Relaxed structures from a DFT study of interstitial H at the inversion domain boundary of the type IDB* on (10-10) in InN (P63mc)

They can include metastable forms and reference structures, such as a clean host or a free molecule. Learned potentials proposed many of the starting structures, and made any amorphous part.

A guest at one site (HIn144N144, charge +1), relaxed in r2SCAN:
289
Lattice="10.6427 0 0 0 11.4441 0 0 0 36.9844" pbc="T T T"
In 3.554 0.017 0.942
In 7.086 0.016 0.943
In 10.641 0.016 0.948
In 3.559 5.728 0.931
In 7.081 5.729 0.931
In 10.641 5.725 0.938
N 3.544 3.559 0.96
N 7.096 3.559 0.96
N 10.641 3.555 0.965
N 3.554 9.292 0.954
N 7.087 9.292 0.954
N 10.641 9.293 0.95
N 1.778 6.434 1.941
N 8.862 6.434 1.941
In 1.775 8.599 1.945
In 8.865 8.599 1.945
N 1.775 0.692 1.993
N 5.32 0.703 1.985
N 8.866 0.692 1.993
In 1.772 2.863 1.972
In 5.32 2.872 1.975
In 8.868 2.863 1.972
N 5.32 6.419 1.987
In 5.32 8.593 1.977
In 5.321 0.021 4.029
N 5.32 3.548 4.036
N 1.819 3.62 4.007
N 8.821 3.62 4.006
In 5.32 5.718 4.029
In 1.86 5.828 3.98
In 8.781 5.829 3.98
N 1.774 9.206 4.032
N 8.867 9.206 4.032
N 5.32 9.297 4.028
In 1.831 11.373 4
In 8.811 11.373 4
N -0.001 0.4 5.069
N 3.539 0.69 5.06
N 7.103 0.69 5.06
H -0.001 1.417 5.076
In 3.548 2.858 5.057
In 7.093 2.858 5.057
In 10.641 3.589 5.055
N -0.001 6.277 5.067
N 3.579 6.433 5.081
N 7.062 6.433 5.081
In -0.001 8.524 5.059
In 3.571 8.595 5.069
In 7.07 8.595 5.069
In 3.551 0.017 7.128
In 7.091 0.017 7.128
N 3.543 3.563 7.099
N 7.099 3.563 7.099
In 3.556 5.728 7.133
In 7.087 5.728 7.133
N 0 9.214 7.113
N 3.554 9.299 7.11
N 7.089 9.3 7.11
N 0 3.624 7.159
In 0 5.822 7.238
In 0 11.373 7.203
N 1.769 0.679 8.116
N 5.321 0.697 8.112
N 8.873 0.679 8.117
In 1.78 2.886 8.115
In 5.321 2.901 8.115
In 8.862 2.886 8.115
N 1.808 6.422 8.145
N 5.321 6.409 8.123
N 8.834 6.422 8.145
In 1.8 8.622 8.137
In 5.321 8.619 8.125
In 8.843 8.622 8.137
In 1.778 0.677 10.295
In 5.323 0.68 10.283
In 8.867 0.677 10.295
N 1.776 2.881 10.265
N 5.323 2.886 10.266
N 8.87 2.881 10.265
In 1.784 6.407 10.315
In 5.323 6.396 10.292
In 8.861 6.407 10.315
N 1.777 8.612 10.285
N 5.323 8.602 10.276
N 8.868 8.612 10.285
N 0.001 0.002 11.277
N 3.553 0.001 11.278
N 7.093 0.001 11.278
In 0.001 3.556 11.267
In 3.549 3.555 11.271
In 7.096 3.555 11.271
N 0.001 5.721 11.28
N 3.554 5.718 11.289
N 7.091 5.718 11.289
In 0.001 9.283 11.281
In 3.555 9.282 11.281
In 7.091 9.282 11.281
In 0.002 0.701 13.338
In 3.551 0.7 13.338
In 7.096 0.7 13.338
N 0.002 2.868 13.315
N 3.55 2.866 13.318
N 7.097 2.866 13.318
In 0.002 6.42 13.343
In 3.553 6.421 13.346
In 7.094 6.421 13.346
N 0.002 8.587 13.324
N 3.551 8.588 13.325
N 7.096 8.588 13.325
N 1.776 0.002 14.342
N 5.323 0.002 14.345
N 8.871 0.002 14.342
In 1.776 3.553 14.347
In 5.324 3.552 14.348
In 8.871 3.553 14.347
N 1.776 5.723 14.346
N 8.871 5.723 14.346
N 5.323 5.722 14.351
In 1.776 9.276 14.352
In 5.324 9.276 14.355
In 8.871 9.276 14.352
In 1.777 0.691 16.399
In 5.324 0.692 16.4
In 8.872 0.691 16.399
N 1.776 2.861 16.389
N 5.324 2.861 16.39
N 8.872 2.861 16.389
In 1.776 6.413 16.401
In 5.324 6.413 16.405
In 8.872 6.413 16.401
N 1.777 8.583 16.393
N 5.324 8.583 16.395
N 8.872 8.583 16.393
N 3.55 -0.001 17.413
N 7.098 -0.001 17.413
In 0.003 3.55 17.417
In 3.55 3.55 17.418
In 7.098 3.55 17.418
N 0.003 5.72 17.415
N 3.549 5.72 17.416
N 7.099 5.72 17.416
In 0.003 9.273 17.42
In 3.55 9.273 17.421
In 7.098 9.273 17.421
N 0.003 11.443 17.413
In 0.003 0.689 19.465
In 3.55 0.689 19.466
In 7.098 0.689 19.466
N 0.003 2.859 19.461
N 3.55 2.859 19.461
N 7.098 2.859 19.461
In 0.003 6.411 19.466
In 3.55 6.411 19.467
In 7.098 6.411 19.467
N 0.003 8.581 19.462
N 3.55 8.581 19.463
N 7.098 8.581 19.463
In 1.777 3.551 20.485
In 5.324 3.551 20.485
In 8.872 3.551 20.485
N 1.776 5.72 20.484
N 5.324 5.72 20.484
N 8.872 5.72 20.484
In 1.776 9.273 20.486
In 5.324 9.273 20.486
In 8.872 9.273 20.486
N 1.776 11.443 20.483
N 5.324 11.443 20.483
N 8.872 11.443 20.483
In 1.776 0.69 22.534
In 5.324 0.69 22.534
In 8.872 0.69 22.534
N 1.776 2.86 22.531
N 5.324 2.86 22.531
N 8.871 2.86 22.531
In 1.776 6.412 22.534
In 5.324 6.412 22.534
In 8.872 6.412 22.534
N 1.776 8.582 22.532
N 5.324 8.582 22.532
N 8.871 8.582 22.532
In 0.003 3.557 23.546
In 3.55 3.557 23.546
In 7.098 3.557 23.546
In 0.003 9.279 23.546
In 3.55 9.279 23.546
In 7.098 9.279 23.546
N 0.003 0.002 23.553
N 3.55 0.002 23.553
N 7.098 0.002 23.553
N 0.003 5.724 23.553
N 3.55 5.724 23.553
N 7.098 5.724 23.553
In 0.002 0.693 25.606
In 3.549 0.693 25.606
In 7.097 0.693 25.606
N 0.002 2.857 25.596
N 3.549 2.857 25.596
N 7.097 2.857 25.596
In 0.002 6.415 25.606
In 3.549 6.415 25.606
In 7.097 6.415 25.606
N 0.002 8.579 25.597
N 3.549 8.579 25.597
N 7.097 8.579 25.597
N 1.776 0.019 26.598
N 5.323 0.019 26.598
N 8.871 0.019 26.598
In 1.775 3.534 26.592
In 5.323 3.534 26.592
In 8.871 3.534 26.592
N 1.775 5.74 26.597
N 5.323 5.74 26.597
N 8.871 5.74 26.597
In 1.775 9.257 26.592
In 5.323 9.257 26.592
In 8.871 9.257 26.592
In 1.774 0.043 28.754
In 5.322 0.043 28.754
In 8.869 0.043 28.754
N 1.774 3.558 28.755
N 5.322 3.558 28.756
N 8.869 3.558 28.755
In 1.774 5.765 28.753
In 5.322 5.765 28.753
In 8.87 5.765 28.753
N 1.774 9.281 28.755
N 5.322 9.281 28.755
N 8.869 9.281 28.755
In 0 2.883 29.739
In 3.548 2.883 29.739
In 7.096 2.883 29.739
In 0 8.605 29.739
In 3.548 8.605 29.738
In 7.096 8.605 29.738
N 0 0.719 29.758
N 3.548 0.719 29.757
N 7.096 0.719 29.757
N 0 6.441 29.757
N 3.547 6.441 29.755
N 7.096 6.441 29.755
In -0.001 0.015 31.8
In 3.546 0.015 31.8
In 7.095 0.015 31.8
N -0.001 3.57 31.802
N 3.546 3.57 31.801
N 7.095 3.57 31.801
In -0.001 5.736 31.798
In 3.546 5.736 31.796
In 7.095 5.736 31.796
N -0.001 9.292 31.801
N 3.546 9.293 31.799
N 7.095 9.293 31.799
N 1.773 0.71 32.824
N 5.321 0.71 32.821
N 8.869 0.71 32.824
In 1.773 2.881 32.813
In 5.321 2.88 32.811
In 8.868 2.881 32.813
N 1.773 6.432 32.82
N 5.321 6.433 32.815
N 8.868 6.432 32.82
In 1.773 8.603 32.811
In 5.321 8.603 32.809
In 8.868 8.603 32.811
In 1.772 0.015 34.862
In 5.32 0.017 34.859
In 8.868 0.015 34.863
N 1.772 3.569 34.873
N 5.32 3.568 34.871
N 8.868 3.569 34.873
In 1.773 5.739 34.858
In 5.32 5.738 34.851
In 8.867 5.739 34.858
N 1.773 9.29 34.87
N 5.32 9.292 34.866
N 8.867 9.29 34.87
N 3.546 0.707 35.892
N 7.094 0.707 35.892
N 10.642 0.708 35.897
In 3.547 2.876 35.882
In 7.093 2.876 35.882
In 10.641 2.877 35.882
N 3.55 6.429 35.884
N 7.09 6.429 35.884
N 10.641 6.426 35.89
In 3.549 8.6 35.88
In 7.091 8.6 35.88
In 10.641 8.597 35.877

A guest at one site (HIn144N144, charge +1), relaxed in r2SCAN:
289
Lattice="10.6427 0 0 0 11.4441 0 0 0 36.9844" pbc="T T T"
N 3.583 3.563 0.922
N 7.063 3.563 0.922
In 0.002 5.716 0.946
In 3.557 5.734 0.946
In 7.089 5.734 0.946
In 0.002 11.437 0.949
In 3.555 11.435 0.943
In 7.091 11.435 0.943
N 0.002 3.539 0.952
N 0.002 9.269 0.961
N 3.549 9.267 0.959
N 7.097 9.267 0.959
In 1.826 2.857 1.882
In 8.82 2.857 1.883
N 1.777 0.689 1.985
N 5.323 0.683 1.985
N 8.869 0.689 1.985
In 5.323 2.851 1.974
N 1.774 6.395 1.983
N 5.323 6.412 1.989
N 8.872 6.395 1.983
In 1.775 8.565 1.966
In 5.323 8.581 1.982
In 8.871 8.565 1.966
N 5.323 3.543 4.029
N 1.81 3.556 3.974
N 8.836 3.556 3.974
In 1.771 5.74 4.037
In 5.323 5.716 4.032
In 8.875 5.74 4.037
N 1.781 9.232 4.029
N 8.865 9.232 4.029
N 5.323 9.27 4.036
In 1.822 11.382 4.012
In 5.323 11.44 4.033
In 8.824 11.382 4.012
In 0.002 2.648 4.502
N 0.002 0.618 5.017
N 3.548 0.686 5.058
N 7.098 0.686 5.059
In 3.555 2.848 5.053
In 7.091 2.848 5.053
N 0.002 6.399 5.086
N 3.549 6.4 5.059
N 7.097 6.4 5.059
In 0.001 8.583 5.062
In 3.559 8.568 5.062
In 7.087 8.568 5.062
H 10.64 3.467 6.431
In 0.001 0.036 7.129
In 3.555 0.018 7.124
In 7.09 0.018 7.124
N 3.548 3.581 7.089
N 7.097 3.581 7.09
In 3.549 5.751 7.125
In 7.096 5.751 7.125
N 0.001 9.31 7.105
N 3.556 9.301 7.1
N 7.089 9.302 7.1
In 0.001 5.873 7.185
N 0.001 3.704 7.419
N 1.777 0.703 8.115
N 5.322 0.711 8.111
N 8.868 0.703 8.115
In 5.322 2.915 8.112
N 5.322 6.415 8.116
N 1.803 6.461 8.132
N 8.842 6.461 8.132
In 5.322 8.624 8.119
In 1.787 8.664 8.131
In 8.858 8.664 8.131
In 1.85 2.897 8.182
In 8.794 2.897 8.183
In 1.774 0.665 10.3
In 5.322 0.69 10.282
In 8.869 0.665 10.3
N 1.785 2.872 10.312
N 5.322 2.899 10.266
N 8.858 2.872 10.313
In 1.781 6.424 10.299
In 5.322 6.401 10.286
In 8.863 6.424 10.299
N 1.776 8.63 10.282
N 5.322 8.607 10.271
N 8.868 8.63 10.282
N 0.001 0.004 11.287
N 3.556 0.006 11.28
N 7.088 0.006 11.281
In 0.001 3.566 11.281
In 3.557 3.566 11.294
In 7.086 3.566 11.294
N 0.001 5.732 11.273
N 3.55 5.73 11.284
N 7.094 5.73 11.284
In 0.001 9.286 11.287
In 3.557 9.287 11.28
In 7.087 9.287 11.281
In 0 0.71 13.344
In 3.55 0.705 13.341
In 7.093 0.705 13.341
N 0 2.877 13.327
N 3.553 2.872 13.334
N 7.091 2.872 13.334
In 0 6.425 13.339
In 3.55 6.43 13.343
In 7.093 6.43 13.343
N 0 8.591 13.329
N 3.549 8.596 13.326
N 7.094 8.596 13.326
N 1.775 0.009 14.345
N 5.322 0.008 14.349
N 8.869 0.009 14.345
N 1.775 5.73 14.345
N 5.322 5.731 14.35
N 8.869 5.73 14.345
In 1.775 3.56 14.355
In 5.322 3.561 14.365
In 8.868 3.56 14.355
In 1.775 9.282 14.353
In 5.322 9.282 14.356
In 8.869 9.282 14.353
In 1.774 0.697 16.402
In 5.321 0.697 16.404
In 8.869 0.697 16.402
N 1.774 2.867 16.396
N 5.321 2.866 16.403
N 8.869 2.867 16.396
In 1.774 6.42 16.401
In 5.321 6.42 16.405
In 8.869 6.42 16.401
N 1.774 8.589 16.394
N 5.321 8.589 16.397
N 8.869 8.589 16.394
N 0 0.005 17.415
N 3.547 0.004 17.417
N 7.096 0.004 17.416
In 0 3.557 17.422
In 3.546 3.557 17.424
In 7.097 3.557 17.424
N 0 5.727 17.415
N 3.547 5.727 17.416
N 7.096 5.727 17.416
In 0 9.279 17.421
In 3.547 9.279 17.422
In 7.096 9.279 17.422
In 0 0.694 19.467
In 3.547 0.694 19.468
In 7.096 0.694 19.468
N 0 2.864 19.464
N 3.547 2.864 19.466
N 7.096 2.864 19.466
In 0 6.416 19.467
In 3.547 6.417 19.468
In 7.096 6.417 19.468
N 0 8.586 19.463
N 3.548 8.586 19.465
N 7.095 8.586 19.465
N 1.774 0.003 20.485
N 5.322 0.003 20.485
N 8.87 0.003 20.485
In 1.773 3.556 20.488
In 5.322 3.556 20.487
In 8.87 3.556 20.488
N 1.773 5.725 20.485
N 5.322 5.725 20.485
N 8.87 5.725 20.485
In 1.774 9.278 20.487
In 5.322 9.278 20.487
In 8.869 9.278 20.487
In 1.774 0.693 22.535
In 5.322 0.693 22.535
In 8.869 0.693 22.535
N 1.774 2.863 22.533
N 5.322 2.863 22.533
N 8.869 2.863 22.533
In 1.774 6.415 22.535
In 5.322 6.415 22.535
In 8.869 6.415 22.535
N 1.774 8.585 22.533
N 5.322 8.585 22.533
N 8.869 8.585 22.533
In 0 3.56 23.546
In 3.548 3.56 23.546
In 7.096 3.56 23.546
In 0 9.282 23.547
In 3.548 9.282 23.547
In 7.096 9.282 23.547
N 0 0.004 23.554
N 3.548 0.004 23.554
N 7.096 0.004 23.554
N 0 5.726 23.554
N 3.548 5.726 23.553
N 7.096 5.726 23.553
In 0.001 0.693 25.608
In 3.548 0.693 25.608
In 7.096 0.693 25.608
N 0.001 2.857 25.595
N 3.548 2.857 25.596
N 7.096 2.857 25.596
In 0.001 6.416 25.607
In 3.548 6.416 25.607
In 7.096 6.416 25.607
N 0.001 8.579 25.596
N 3.548 8.579 25.596
N 7.096 8.579 25.596
N 1.774 0.018 26.598
N 5.322 0.018 26.599
N 8.87 0.018 26.598
In 1.774 3.535 26.589
In 5.322 3.535 26.589
In 8.87 3.535 26.589
N 1.774 5.741 26.597
N 5.322 5.741 26.597
N 8.87 5.741 26.597
In 1.774 9.256 26.591
In 5.322 9.256 26.592
In 8.87 9.256 26.591
In 1.775 0.038 28.754
In 5.323 0.038 28.755
In 8.871 0.038 28.754
N 1.774 3.555 28.752
N 5.323 3.555 28.753
N 8.871 3.555 28.752
In 1.775 5.761 28.753
In 5.323 5.761 28.754
In 8.871 5.761 28.753
N 1.775 9.276 28.755
N 5.323 9.277 28.755
N 8.871 9.276 28.755
In 0.001 2.877 29.735
In 3.548 2.877 29.732
In 7.098 2.877 29.732
In 0.001 8.6 29.738
In 3.548 8.6 29.737
In 7.097 8.6 29.737
N 0.001 0.713 29.759
N 3.548 0.713 29.758
N 7.097 0.713 29.758
N 0.001 6.436 29.758
N 3.548 6.436 29.756
N 7.097 6.436 29.756
In 0.001 0.006 31.8
In 3.548 0.006 31.798
In 7.098 0.006 31.798
N 0.002 3.563 31.798
N 3.546 3.563 31.793
N 7.1 3.563 31.793
In 0.001 5.729 31.799
In 3.548 5.73 31.798
In 7.097 5.73 31.797
N 0.001 9.284 31.802
N 3.548 9.284 31.801
N 7.098 9.284 31.801
N 1.775 0.701 32.823
N 5.323 0.701 32.819
N 8.871 0.701 32.823
In 1.775 2.871 32.805
In 5.323 2.871 32.793
In 8.871 2.871 32.805
N 1.775 6.423 32.822
N 5.323 6.425 32.818
N 8.87 6.423 32.822
In 1.775 8.593 32.813
In 5.323 8.594 32.809
In 8.871 8.593 32.813
N 5.323 3.563 34.845
In 1.775 0.002 34.861
In 5.323 0.002 34.857
In 8.871 0.002 34.861
N 1.776 3.557 34.865
N 8.87 3.557 34.865
In 1.776 5.728 34.861
In 5.323 5.732 34.857
In 8.87 5.728 34.861
N 1.775 9.278 34.872
N 5.323 9.279 34.869
N 8.871 9.278 34.872
N 0.002 0.691 35.897
N 3.55 0.693 35.892
N 7.096 0.693 35.892
In 0.002 2.86 35.866
In 3.56 2.862 35.854
In 7.086 2.862 35.854
N 0.002 6.413 35.895
N 3.55 6.418 35.891
N 7.096 6.418 35.891
In 0.002 8.585 35.884
In 3.55 8.587 35.882
In 7.096 8.587 35.882

A guest at one site (HIn144N144, charge +1), relaxed in r2SCAN:
289
Lattice="10.6427 0 0 0 11.4441 0 0 0 36.9844" pbc="T T T"
In 7.096 0.007 0.949
In 3.564 5.748 0.94
In 7.096 5.739 0.949
In 10.627 5.748 0.94
In 3.554 0.021 0.965
In 10.638 0.021 0.965
N 0.004 3.573 0.996
N 3.544 3.573 0.996
N 7.096 3.569 0.951
N 3.553 9.299 0.959
N 7.096 9.283 0.958
N 10.638 9.299 0.959
In 1.774 2.866 1.937
N 1.774 6.443 1.932
N 1.774 0.727 2.025
N 5.327 0.698 1.992
N 8.864 0.698 1.992
In 5.34 2.862 1.974
In 8.851 2.862 1.974
N 5.324 6.42 1.985
N 8.868 6.42 1.985
In 1.774 8.621 1.958
In 5.325 8.59 1.975
In 8.866 8.59 1.975
N 5.346 3.56 4.017
N 8.845 3.56 4.017
In 5.324 5.734 4.032
In 8.867 5.734 4.032
In 1.774 5.898 3.976
N 1.774 9.254 4.031
N 5.331 9.259 4.03
N 8.86 9.259 4.03
In 5.344 11.418 4.028
In 8.847 11.418 4.028
In 1.774 11.423 4.055
N 1.774 3.612 4.225
N 3.562 0.636 5.064
N 10.629 0.636 5.064
N 7.096 0.689 5.065
In 3.687 2.763 5.077
In 10.504 2.763 5.077
In 7.096 2.854 5.063
N -0.001 6.42 5.052
N 3.549 6.42 5.052
N 7.096 6.401 5.062
In 3.561 8.595 5.062
In 7.096 8.566 5.062
In 10.63 8.595 5.062
H 1.774 3.982 5.189
In 7.095 0.002 7.129
N 0 3.551 7.078
N 3.548 3.551 7.078
N 7.095 3.557 7.103
In 3.551 5.725 7.116
In 7.096 5.722 7.125
In 10.64 5.725 7.116
N -0.001 9.271 7.109
N 3.549 9.271 7.109
N 7.095 9.28 7.102
In 3.552 11.429 7.147
In 10.639 11.429 7.147
N 1.774 0.675 8.108
N 5.323 0.685 8.111
N 8.868 0.685 8.111
In 1.774 2.877 8.104
In 5.323 2.893 8.124
In 8.868 2.893 8.124
N 1.774 6.384 8.104
N 5.32 6.394 8.108
N 8.871 6.394 8.108
In 1.774 8.594 8.112
In 5.326 8.602 8.115
In 8.865 8.602 8.115
In 1.774 0.663 10.281
In 5.322 0.662 10.283
In 8.868 0.662 10.283
N 1.774 2.871 10.255
N 5.321 2.87 10.27
N 8.869 2.87 10.27
In 1.774 6.378 10.278
In 5.32 6.381 10.28
In 8.87 6.381 10.28
N 1.774 8.584 10.262
N 5.322 8.588 10.265
N 8.868 8.588 10.265
In 0.003 3.543 11.266
In 3.545 3.543 11.266
In 7.095 3.545 11.27
N 0.001 5.706 11.271
N 3.547 5.706 11.271
N 7.095 5.708 11.27
In 0.001 9.263 11.262
In 3.547 9.263 11.262
In 7.095 9.263 11.265
N 0.001 11.428 11.27
N 3.547 11.428 11.27
N 7.095 11.429 11.272
In 0 0.687 13.329
In 3.547 0.687 13.329
In 7.095 0.688 13.33
N 0.001 2.854 13.313
N 3.546 2.854 13.313
N 7.095 2.855 13.315
In 0 6.411 13.328
In 3.547 6.411 13.328
In 7.095 6.411 13.329
N 0 8.578 13.312
N 3.547 8.578 13.312
N 7.095 8.578 13.314
In 1.774 3.544 14.342
In 5.32 3.544 14.341
In 8.87 3.544 14.341
N 1.774 5.715 14.337
N 5.321 5.715 14.337
N 8.869 5.715 14.337
In 1.774 9.266 14.341
In 5.321 9.266 14.341
In 8.869 9.266 14.341
N 1.774 11.437 14.338
N 5.321 11.437 14.338
N 8.869 11.437 14.338
In 1.774 0.686 16.392
In 5.321 0.686 16.392
In 8.869 0.686 16.392
N 1.774 2.856 16.386
N 5.321 2.856 16.386
N 8.869 2.856 16.386
In 1.774 6.408 16.392
In 5.321 6.408 16.391
In 8.869 6.408 16.391
N 1.774 8.578 16.385
N 5.321 8.578 16.385
N 8.869 8.578 16.385
In 0 3.547 17.413
In 3.547 3.547 17.413
In 7.095 3.547 17.412
N 0 5.717 17.409
N 3.547 5.717 17.409
N 7.095 5.717 17.409
In 0 9.269 17.412
In 3.547 9.269 17.412
In 7.095 9.269 17.412
N 0 11.439 17.41
N 3.547 11.439 17.41
N 7.095 11.439 17.409
In 0 0.688 19.46
In 3.547 0.688 19.46
In 7.095 0.688 19.46
N 0 2.859 19.459
N 3.547 2.859 19.459
N 7.095 2.859 19.458
In 0 6.41 19.46
In 3.547 6.41 19.46
In 7.095 6.41 19.46
N 0 8.581 19.458
N 3.547 8.581 19.458
N 7.095 8.581 19.458
N 1.774 0 20.482
N 5.321 0 20.482
N 8.869 0 20.482
In 1.774 3.552 20.482
In 5.321 3.552 20.481
In 8.869 3.552 20.481
N 1.774 5.722 20.481
N 5.321 5.722 20.481
N 8.869 5.722 20.481
In 1.774 9.274 20.481
In 5.321 9.274 20.481
In 8.869 9.274 20.481
In 1.774 0.693 22.531
In 5.321 0.693 22.531
In 8.869 0.693 22.531
N 1.774 2.864 22.531
N 5.321 2.864 22.531
N 8.869 2.864 22.531
In 1.774 6.415 22.53
In 5.321 6.415 22.53
In 8.869 6.415 22.53
N 1.774 8.586 22.53
N 5.321 8.586 22.53
N 8.869 8.586 22.53
In 0 3.562 23.545
In 3.548 3.562 23.545
In 7.095 3.562 23.545
In 0 9.283 23.544
In 3.548 9.283 23.544
In 7.095 9.283 23.544
N 0 0.006 23.553
N 3.548 0.006 23.553
N 7.095 0.006 23.554
N 0 5.729 23.553
N 3.547 5.729 23.553
N 7.095 5.729 23.553
In 0 0.699 25.606
In 3.548 0.699 25.606
In 7.095 0.699 25.606
N 0 2.863 25.598
N 3.548 2.863 25.598
N 7.095 2.863 25.598
In 0 6.421 25.605
In 3.548 6.421 25.605
In 7.095 6.421 25.606
N 0 8.585 25.597
N 3.548 8.585 25.597
N 7.095 8.585 25.597
N 1.774 0.026 26.6
N 5.321 0.026 26.601
N 8.869 0.026 26.601
In 1.774 3.541 26.593
In 5.321 3.54 26.594
In 8.869 3.54 26.594
N 1.774 5.747 26.599
N 5.321 5.747 26.599
N 8.869 5.747 26.599
In 1.774 9.264 26.592
In 5.321 9.264 26.592
In 8.869 9.264 26.592
In 1.774 0.05 28.756
In 5.322 0.05 28.757
In 8.869 0.05 28.757
N 1.774 3.566 28.759
N 5.322 3.565 28.761
N 8.869 3.565 28.761
In 1.774 5.772 28.754
In 5.321 5.772 28.755
In 8.869 5.772 28.755
N 1.774 9.288 28.757
N 5.322 9.288 28.758
N 8.869 9.288 28.758
In 0.001 2.89 29.743
In 3.547 2.89 29.743
In 7.095 2.89 29.745
In 0.001 8.612 29.74
In 3.548 8.612 29.74
In 7.095 8.613 29.741
N 0.001 0.725 29.763
N 3.547 0.725 29.763
N 7.095 0.725 29.765
N 0.001 6.448 29.76
N 3.547 6.448 29.76
N 7.095 6.448 29.759
In 0.001 0.022 31.805
In 3.547 0.022 31.805
In 7.096 0.022 31.807
N 0.002 3.577 31.809
N 3.546 3.577 31.809
N 7.096 3.575 31.812
In 0.001 5.744 31.801
In 3.547 5.744 31.801
In 7.096 5.743 31.8
N 0.001 9.299 31.804
N 3.547 9.299 31.804
N 7.096 9.3 31.804
N 1.774 0.717 32.834
N 5.32 0.717 32.832
N 8.871 0.717 32.832
In 1.774 2.887 32.823
In 5.319 2.887 32.82
In 8.872 2.887 32.82
N 1.774 6.439 32.826
N 5.322 6.439 32.823
N 8.869 6.439 32.823
In 1.774 8.61 32.816
In 5.322 8.61 32.814
In 8.869 8.61 32.814
In 1.774 0.023 34.873
In 5.319 0.022 34.87
In 8.872 0.022 34.87
N 1.774 3.576 34.888
N 5.317 3.575 34.884
N 8.875 3.575 34.884
In 1.774 5.748 34.864
In 5.325 5.746 34.86
In 8.867 5.746 34.86
N 1.774 9.298 34.876
N 5.322 9.297 34.873
N 8.87 9.297 34.873
N 0.003 0.716 35.912
N 3.545 0.716 35.912
N 7.096 0.71 35.899
In 0.001 2.883 35.895
In 3.548 2.883 35.895
In 7.096 2.878 35.882
N 3.551 6.435 35.891
N 7.096 6.433 35.895
N 10.64 6.435 35.891
In -0.001 8.607 35.885
In 3.55 8.607 35.885
In 7.096 8.603 35.884
